Relaxed crystal structures

CeMgN2 (R-3m), relaxed in r2SCAN:
{"group": "R-3m", "cell": {"a": 3.474, "c": 15.657}, "sites": [["Ce", "3a", 0, 0, 0], ["Mg", "3b", 0, 0, 0.5], ["N", "6c", 0, 0, 0.2515]]}

MgCrN2 (R-3m), relaxed in r2SCAN:
{"group": "R-3m", "cell": {"a": 2.944, "c": 14.701}, "sites": [["Cr", "3a", 0, 0, 0], ["Mg", "3b", 0, 0, 0.5], ["N", "6c", 0, 0, 0.2581]]}

LiVN2 (R-3m), relaxed in r2SCAN:
{"group": "R-3m", "cell": {"a": 2.85, "c": 14.885}, "sites": [["V", "3a", 0, 0, 0], ["Li", "3b", 0, 0, 0.5], ["N", "6c", 0, 0, 0.2613]]}

LiCrN2 (I-42d), relaxed in r2SCAN:
{"group": "I-42d", "cell": {"a": 4.57, "c": 8.344}, "sites": [["Cr", "4a", 0, 0, 0], ["Li", "4b", 0, 0, 0.5], ["N", "8d", 0.1891, 0.25, 0.125]]}

BeMnN2 (I-42d), relaxed in r2SCAN:
{"group": "I-42d", "cell": {"a": 4.176, "c": 8.323}, "sites": [["Mn", "4a", 0, 0, 0], ["Be", "4b", 0, 0, 0.5], ["N", "8d", 0.2699, 0.25, 0.125]]}

NaVN2 (I-42d), relaxed in r2SCAN:
{"group": "I-42d", "cell": {"a": 5.138, "c": 8.148}, "sites": [["V", "4a", 0, 0, 0], ["Na", "4b", 0, 0, 0.5], ["N", "8d", 0.1432, 0.25, 0.125]]}

BeFeN2 (I-42d), relaxed in r2SCAN:
{"group": "I-42d", "cell": {"a": 4.058, "c": 8.584}, "sites": [["Fe", "4a", 0, 0, 0], ["Be", "4b", 0, 0, 0.5], ["N", "8d", 0.2648, 0.25, 0.125]]}

NaCrN2 (I-42d), relaxed in r2SCAN:
{"group": "I-42d", "cell": {"a": 5.088, "c": 8.112}, "sites": [["Cr", "4a", 0, 0, 0], ["Na", "4b", 0, 0, 0.5], ["N", "8d", 0.1359, 0.25, 0.125]]}
